Relaxed structures from a DFT study of interstitial Fe in Ge (Fd-3m)

They can include metastable forms and reference structures, such as a clean host or a free molecule. Learned potentials proposed many of the starting structures, and made any amorphous part.

A periodic cell (FeGe256, charge +1, net moment 3 μB), relaxed in HSE06:
257
Lattice="-11.372 11.372 11.372 11.372 -11.372 11.372 11.372 11.372 -11.372" pbc="T T T"
Ge 12.803 7.153 -7.153
Ge 9.931 9.969 -7.126
Ge 8.473 5.691 -5.692
Fe 11.396 5.662 -5.661
Ge 14.221 5.667 -5.667
Ge 11.366 8.584 -5.692
Ge 8.525 11.382 -5.685
Ge 5.684 14.218 -5.686
Ge 7.093 4.252 -4.252
Ge 9.904 7.153 -4.254
Ge 7.102 9.955 -4.271
Ge 12.884 4.173 -4.174
Ge 2.84 2.841 -2.841
Ge 8.521 2.838 -2.838
Ge 14.292 2.766 -2.765
Ge 5.676 5.686 -2.841
Ge 11.391 5.666 -2.837
Ge 8.499 8.558 -2.797
Ge 5.684 11.374 -2.84
Ge 2.844 14.213 -2.845
Ge 7.1 1.416 -1.416
Ge 12.782 1.396 -1.396
Ge 18.483 1.422 -1.422
Ge 4.259 4.262 -1.418
Ge 9.942 4.258 -1.424
Ge 15.662 4.276 -1.396
Ge 1.42 7.108 -1.421
Ge 7.094 7.095 -1.407
Ge 12.8 7.116 -1.424
Ge 4.263 9.949 -1.423
Ge 9.962 9.964 -1.407
Ge 7.108 12.795 -1.423
Ge 4.267 15.634 -1.426
Ge 2.845 0.002 -0.002
Ge 8.529 0 0.001
Ge 14.219 -0.014 0.015
Ge 19.903 0.002 -0.002
Ge 0 2.846 -0.002
Ge 5.684 2.844 0.002
Ge 11.37 2.846 0.004
Ge 17.072 2.839 0.015
Ge 2.84 5.687 0.001
Ge 8.531 5.684 0.005
Ge 14.211 5.687 0.004
Ge 0 8.529 0.001
Ge 5.679 8.532 0.006
Ge 11.373 8.527 0.005
Ge 2.841 11.37 -0.002
Ge 8.526 11.378 0.006
Ge 5.687 14.216 -0.002
Ge 2.844 17.058 -0.01
Ge 1.415 -1.417 1.417
Ge 7.109 -1.422 1.422
Ge 12.791 -1.43 1.43
Ge 18.47 -1.413 1.413
Ge 4.263 1.423 1.423
Ge 9.948 1.421 1.423
Ge 15.635 1.422 1.425
Ge 1.42 4.265 1.422
Ge 7.107 4.261 1.424
Ge 12.792 4.265 1.426
Ge -1.422 7.108 1.421
Ge 4.262 7.105 1.424
Ge 9.95 7.107 1.425
Ge 1.424 9.948 1.422
Ge 7.108 9.95 1.423
Ge -1.41 12.779 1.408
Ge 4.269 12.788 1.415
Ge 1.434 15.624 1.408
Ge 2.888 -2.814 2.814
Ge 8.53 -2.843 2.843
Ge 14.214 -2.848 2.848
Ge 19.89 -2.833 2.833
Ge 0.001 0.01 2.839
Ge 5.692 0.006 2.84
Ge 11.372 0 2.844
Ge 17.056 0.002 2.846
Ge -2.838 2.844 2.848
Ge 2.843 2.846 2.842
Ge 8.53 2.843 2.845
Ge 14.214 2.844 2.846
Ge -0.001 5.686 2.843
Ge 5.687 5.686 2.843
Ge 11.371 5.686 2.846
Ge -2.844 8.527 2.843
Ge 2.842 8.527 2.845
Ge 8.528 8.529 2.845
Ge 14.214 8.527 2.845
Ge 0.001 11.366 2.845
Ge 5.686 11.371 2.844
Ge 2.848 14.21 2.835
Ge -0.006 17.063 2.788
Ge 18.46 -4.246 4.246
Ge -1.468 15.626 4.219
Ge 7.111 -4.265 4.265
Ge 12.791 -4.267 4.267
Ge 4.279 -1.408 4.277
Ge 9.95 -1.421 4.265
Ge 15.631 -1.418 4.264
Ge 1.421 1.427 4.265
Ge 7.11 1.423 4.267
Ge 12.791 1.423 4.265
Ge 18.475 1.427 4.264
Ge -1.419 4.266 4.267
Ge 4.265 4.265 4.264
Ge 9.95 4.265 4.266
Ge 15.635 4.267 4.265
Ge -4.266 7.108 4.265
Ge 1.42 7.106 4.264
Ge 7.107 7.107 4.264
Ge 12.792 7.108 4.266
Ge -1.422 9.947 4.265
Ge 4.264 9.949 4.263
Ge 9.95 9.951 4.264
Ge -4.278 12.779 4.276
Ge 1.428 12.796 4.256
Ge 7.108 12.793 4.263
Ge 4.262 15.63 4.256
Ge 8.532 -5.686 5.686
Ge 14.211 -5.688 5.688
Ge 5.691 -2.845 5.688
Ge 11.371 -2.843 5.685
Ge 17.048 -2.84 5.687
Ge 2.844 0.01 5.686
Ge 8.529 -0.001 5.686
Ge 14.211 0.002 5.686
Ge 0.002 2.847 5.688
Ge 5.687 2.845 5.685
Ge 11.371 2.843 5.686
Ge -2.844 5.686 5.685
Ge 2.842 5.686 5.685
Ge 8.528 5.687 5.686
Ge 14.214 5.687 5.686
Ge -5.685 8.529 5.686
Ge -0.001 8.526 5.686
Ge 5.685 8.528 5.686
Ge 11.371 8.529 5.686
Ge -2.842 11.366 5.688
Ge 2.839 11.368 5.685
Ge 8.529 11.372 5.686
Ge 0.019 14.208 5.705
Ge 5.69 14.218 5.685
Ge 7.111 -7.107 7.107
Ge 12.791 -7.11 7.11
Ge 4.262 -4.256 7.114
Ge 9.952 -4.264 7.107
Ge 15.63 -4.265 7.107
Ge 1.434 -1.408 7.12
Ge 7.11 -1.422 7.111
Ge 12.792 -1.422 7.106
Ge -1.422 1.427 7.108
Ge 4.267 1.427 7.11
Ge 9.95 1.421 7.107
Ge 15.637 1.421 7.105
Ge -4.265 4.265 7.106
Ge 1.423 4.266 7.11
Ge 7.107 4.266 7.107
Ge 12.795 4.262 7.106
Ge -7.107 7.108 7.107
Ge -1.422 7.106 7.107
Ge 4.263 7.107 7.105
Ge 9.953 7.105 7.106
Ge -4.265 9.948 7.111
Ge 1.42 9.946 7.107
Ge 7.115 9.942 7.105
Ge -1.431 12.796 7.114
Ge 4.29 12.768 7.096
Ge 8.531 -8.529 8.529
Ge 5.69 -5.685 8.526
Ge 11.372 -5.685 8.529
Ge 2.848 -2.835 8.534
Ge 8.531 -2.845 8.529
Ge 14.212 -2.842 8.529
Ge 0 0.01 8.531
Ge 5.687 0.002 8.528
Ge 11.371 -0.001 8.527
Ge -2.844 2.846 8.53
Ge 2.844 2.845 8.531
Ge 8.528 2.843 8.526
Ge -5.685 5.687 8.527
Ge -0.002 5.686 8.529
Ge 5.684 5.686 8.526
Ge 11.374 5.684 8.525
Ge -2.842 8.527 8.529
Ge 2.842 8.527 8.529
Ge 8.534 8.524 8.528
Ge -5.688 11.37 8.528
Ge -0.002 11.368 8.526
Ge 5.7 11.358 8.533
Ge 9.95 -7.105 9.949
Ge 9.952 -1.424 9.949
Ge 7.108 1.423 9.949
Ge 12.795 1.418 9.946
Ge 9.95 4.265 9.945
Ge -4.262 7.105 9.949
Ge 1.419 7.107 9.949
Ge 7.103 7.108 9.945
Ge 12.793 7.107 9.945
Ge -7.109 9.949 9.949
Ge 4.263 9.947 9.95
Ge 9.95 9.954 9.945
Ge 12.791 -9.951 9.951
Ge 7.108 -4.263 9.951
Ge 4.269 -1.415 9.956
Ge 1.423 1.427 9.954
Ge -1.422 4.265 9.951
Ge 4.264 4.267 9.951
Ge -1.424 9.949 9.951
Ge 8.529 -5.686 11.372
Ge 5.686 -2.844 11.373
Ge 2.841 0.002 11.374
Ge 8.526 -0.006 11.366
Ge -0.002 2.845 11.373
Ge 5.684 2.841 11.37
Ge 11.372 2.841 11.362
Ge -2.844 5.686 11.373
Ge 2.839 5.686 11.37
Ge 8.525 5.685 11.362
Ge -5.68 8.532 11.366
Ge 0 8.528 11.372
Ge 5.683 8.526 11.37
Ge 11.373 8.532 11.363
Ge 9.95 -9.945 12.79
Ge 7.115 -7.105 12.802
Ge 4.265 -4.263 12.795
Ge 1.424 -1.422 12.796
Ge 7.108 -1.423 12.794
Ge -1.42 1.423 12.796
Ge 4.263 1.423 12.795
Ge -4.263 4.261 12.794
Ge 1.42 4.266 12.794
Ge 7.102 4.271 12.789
Ge -7.094 7.096 12.781
Ge -1.422 7.107 12.793
Ge 4.259 7.108 12.79
Ge 9.931 7.126 12.775
Ge 5.685 -5.686 14.216
Ge 0 -0.001 14.215
Ge 5.679 -0.006 14.212
Ge -2.841 2.843 14.217
Ge 2.84 2.843 14.214
Ge 8.499 2.797 14.186
Ge -5.681 5.684 14.217
Ge -0.001 5.687 14.215
Ge 5.676 5.685 14.211
Ge 4.262 -1.424 15.639
Ge 1.42 1.421 15.636
Ge -1.421 4.265 15.636
Ge 4.258 4.265 15.637
Ge 2.84 -0.001 17.057
Ge 0 2.843 17.057
Ge 5.676 2.841 17.058
Ge 1.42 -1.422 18.479
Ge -1.422 1.423 18.477
Ge 4.259 1.418 18.482
Ge 2.843 -2.842 19.898
Ge 0 0.002 19.898

A periodic cell (FeGe256, charge +1, net moment 3 μB), relaxed in r2SCAN:
257
Lattice="-11.3521 11.3521 11.3521 11.3521 -11.3521 11.3521 11.3521 11.3521 -11.3521" pbc="T T T"
Ge 12.765 9.933 -9.933
Ge 12.762 7.131 -7.131
Ge 9.911 9.955 -7.117
Ge 8.452 5.684 -5.684
Ge 14.193 5.653 -5.653
Ge 11.343 8.575 -5.684
Ge 8.508 11.362 -5.674
Fe 11.39 5.637 -5.637
Ge 9.896 7.132 -4.266
Ge 7.094 9.933 -4.262
Ge 4.259 12.769 -4.26
Ge 7.079 4.244 -4.244
Ge 12.862 4.166 -4.166
Ge 2.835 2.835 -2.835
Ge 8.504 2.833 -2.833
Ge 14.269 2.759 -2.759
Ge 5.665 5.676 -2.835
Ge 11.374 5.653 -2.835
Ge 8.495 8.532 -2.799
Ge 5.676 11.351 -2.836
Ge 2.84 14.187 -2.841
Ge 1.416 1.417 -1.417
Ge 7.086 1.414 -1.414
Ge 12.758 1.393 -1.393
Ge 18.45 1.421 -1.421
Ge 4.251 4.255 -1.415
Ge 9.923 4.251 -1.423
Ge 15.634 4.269 -1.393
Ge 1.418 7.096 -1.418
Ge 7.084 7.083 -1.407
Ge 12.777 7.104 -1.423
Ge 4.256 9.931 -1.421
Ge 9.944 9.944 -1.407
Ge 7.096 12.772 -1.421
Ge 4.26 15.607 -1.424
Ge 2.839 -0.001 0.001
Ge 8.513 0 0.001
Ge 14.194 -0.015 0.015
Ge 19.868 0.003 -0.003
Ge 5.673 2.839 0.002
Ge 11.35 2.842 0.004
Ge 17.042 2.834 0.015
Ge 2.835 5.677 0.001
Ge 8.515 5.674 0.005
Ge 14.186 5.678 0.004
Ge 0 8.515 0.001
Ge 5.671 8.516 0.005
Ge 11.353 8.512 0.005
Ge 2.836 11.35 -0.002
Ge 8.511 11.357 0.005
Ge 5.677 14.191 -0.002
Ge 2.84 17.028 -0.01
Ge 7.095 -1.42 1.42
Ge 12.768 -1.427 1.428
Ge 18.436 -1.409 1.409
Ge 4.255 1.42 1.421
Ge 9.93 1.419 1.42
Ge 15.607 1.421 1.423
Ge 1.417 4.258 1.419
Ge 7.095 4.253 1.421
Ge 12.769 4.259 1.423
Ge -1.42 7.096 1.418
Ge 4.255 7.093 1.421
Ge 9.933 7.095 1.422
Ge 1.422 9.931 1.42
Ge 7.095 9.932 1.42
Ge -1.408 12.759 1.408
Ge 4.262 12.766 1.411
Ge 1.431 15.597 1.404
Ge 2.876 -2.82 2.82
Ge 8.515 -2.837 2.838
Ge 14.189 -2.844 2.844
Ge 19.854 -2.826 2.826
Ge 0.001 0.01 2.833
Ge 5.68 0.005 2.836
Ge 11.351 0.001 2.838
Ge 17.025 0.003 2.841
Ge -2.833 2.839 2.844
Ge 2.837 2.841 2.837
Ge 8.515 2.838 2.841
Ge 14.188 2.839 2.84
Ge -0.002 5.677 2.837
Ge 5.677 5.676 2.838
Ge 11.351 5.677 2.841
Ge -2.839 8.513 2.838
Ge 2.838 8.512 2.839
Ge 8.513 8.515 2.839
Ge 0.001 11.347 2.84
Ge 5.676 11.352 2.838
Ge 2.843 14.185 2.829
Ge -0.009 17.036 2.777
Ge 18.424 -4.235 4.236
Ge 1.425 12.776 4.248
Ge -1.456 15.618 4.221
Ge 4.252 15.603 4.248
Ge 7.097 -4.257 4.258
Ge 12.768 -4.26 4.26
Ge 4.268 -1.408 4.269
Ge 9.932 -1.418 4.257
Ge 15.602 -1.415 4.257
Ge 1.418 1.425 4.257
Ge 7.096 1.42 4.259
Ge 12.768 1.421 4.257
Ge 18.442 1.425 4.257
Ge -1.417 4.259 4.26
Ge 4.257 4.258 4.257
Ge 9.932 4.258 4.259
Ge 15.607 4.26 4.257
Ge -4.258 7.096 4.257
Ge 1.418 7.094 4.256
Ge 7.094 7.095 4.257
Ge 12.77 7.096 4.259
Ge -1.419 9.93 4.258
Ge 4.257 9.932 4.255
Ge 9.932 9.934 4.257
Ge -4.268 12.759 4.269
Ge 7.095 12.771 4.255
Ge 8.517 -5.675 5.675
Ge 14.186 -5.679 5.679
Ge 5.68 -2.84 5.678
Ge 11.351 -2.837 5.675
Ge 17.017 -2.833 5.678
Ge 2.84 0.01 5.676
Ge 8.513 -0.001 5.676
Ge 14.186 0.002 5.676
Ge 0.002 2.842 5.679
Ge 5.677 2.84 5.675
Ge 11.35 2.839 5.676
Ge 17.025 2.842 5.676
Ge -2.839 5.676 5.675
Ge 2.837 5.676 5.675
Ge 8.513 5.677 5.676
Ge 14.189 5.678 5.676
Ge -5.675 8.515 5.676
Ge -0.001 8.511 5.675
Ge 5.675 8.514 5.676
Ge 11.35 8.515 5.676
Ge -2.837 11.347 5.678
Ge 2.833 11.348 5.675
Ge 8.514 11.353 5.676
Ge 0.022 14.187 5.699
Ge 5.679 14.194 5.675
Ge 7.098 -7.094 7.094
Ge 12.769 -7.098 7.098
Ge 9.934 -4.256 7.094
Ge 15.603 -4.257 7.095
Ge 4.252 -4.248 7.102
Ge 1.431 -1.403 7.108
Ge 7.097 -1.42 7.099
Ge 12.769 -1.419 7.094
Ge -1.42 1.425 7.095
Ge 4.26 1.425 7.098
Ge 9.932 1.418 7.095
Ge -4.258 4.258 7.094
Ge 1.421 4.259 7.098
Ge 7.094 4.258 7.094
Ge 12.773 4.254 7.094
Ge -7.095 7.096 7.095
Ge -1.42 7.094 7.094
Ge 4.255 7.095 7.092
Ge 9.935 7.092 7.093
Ge -4.257 9.931 7.099
Ge 1.417 9.929 7.094
Ge 7.103 9.925 7.093
Ge 4.282 12.745 7.083
Ge -1.429 12.776 7.102
Ge 8.516 -8.513 8.513
Ge 5.679 -5.674 8.51
Ge 11.352 -5.675 8.514
Ge 2.843 -2.828 8.519
Ge 8.516 -2.839 8.515
Ge 14.187 -2.837 8.514
Ge -0.001 0.01 8.517
Ge 5.677 0.002 8.513
Ge 11.35 -0.001 8.512
Ge -2.839 2.841 8.514
Ge 2.84 2.841 8.517
Ge 8.513 2.838 8.511
Ge -5.676 5.677 8.512
Ge -0.002 5.676 8.514
Ge 5.673 5.676 8.511
Ge 11.354 5.673 8.51
Ge -2.837 8.512 8.515
Ge 2.836 8.512 8.513
Ge 8.519 8.509 8.513
Ge -0.002 11.348 8.51
Ge 5.69 11.337 8.519
Ge -5.679 11.35 8.513
Ge 9.933 -7.092 9.932
Ge 7.095 -4.255 9.934
Ge 4.262 -1.411 9.938
Ge 9.935 -1.421 9.932
Ge 1.421 1.425 9.937
Ge 7.096 1.421 9.933
Ge 12.773 1.416 9.928
Ge -1.42 4.258 9.934
Ge 4.259 4.26 9.935
Ge 9.933 4.257 9.928
Ge -4.256 7.093 9.932
Ge 1.416 7.095 9.932
Ge 7.09 7.096 9.927
Ge 12.77 7.095 9.928
Ge -7.097 9.931 9.933
Ge -1.422 9.932 9.934
Ge 4.255 9.929 9.932
Ge 9.932 9.938 9.927
Ge 11.352 -8.51 11.35
Ge 8.511 -0.005 11.347
Ge 11.351 2.836 11.342
Ge 2.834 5.676 11.35
Ge 8.508 5.674 11.342
Ge -5.672 8.516 11.347
Ge 5.673 8.512 11.35
Ge 11.353 8.519 11.342
Ge 8.514 -5.676 11.352
Ge 5.676 -2.838 11.353
Ge 2.836 0.002 11.354
Ge -0.002 2.84 11.353
Ge 5.676 2.836 11.353
Ge -2.839 5.676 11.354
Ge -0.001 8.514 11.352
Ge 9.911 7.117 12.749
Ge 9.932 -9.927 12.767
Ge 7.103 -7.093 12.78
Ge 4.257 -4.255 12.772
Ge 1.422 -1.42 12.773
Ge 7.095 -1.42 12.772
Ge -1.417 1.42 12.773
Ge 4.256 1.421 12.773
Ge -4.255 4.253 12.772
Ge 1.417 4.258 12.771
Ge 7.094 4.262 12.771
Ge -7.084 7.084 12.761
Ge -1.42 7.095 12.771
Ge 4.25 7.096 12.767
Ge 5.675 -5.676 14.19
Ge 2.838 -2.839 14.193
Ge 0 -0.001 14.19
Ge 5.671 -0.005 14.188
Ge -2.836 2.838 14.191
Ge 2.835 2.838 14.19
Ge 8.495 2.799 14.172
Ge -5.672 5.674 14.192
Ge -0.001 5.677 14.19
Ge 5.665 5.674 14.185
Ge 4.255 -1.421 15.612
Ge 1.418 1.418 15.609
Ge -1.418 4.258 15.609
Ge 4.251 4.257 15.609
Ge 2.835 -0.001 17.027
Ge 0 2.839 17.027
Ge 5.665 2.836 17.028
Ge 1.417 -1.419 18.446
Ge -1.42 1.421 18.444
Ge 4.251 1.416 18.45
Ge 2.837 -2.837 19.864
Ge 0 0.002 19.863
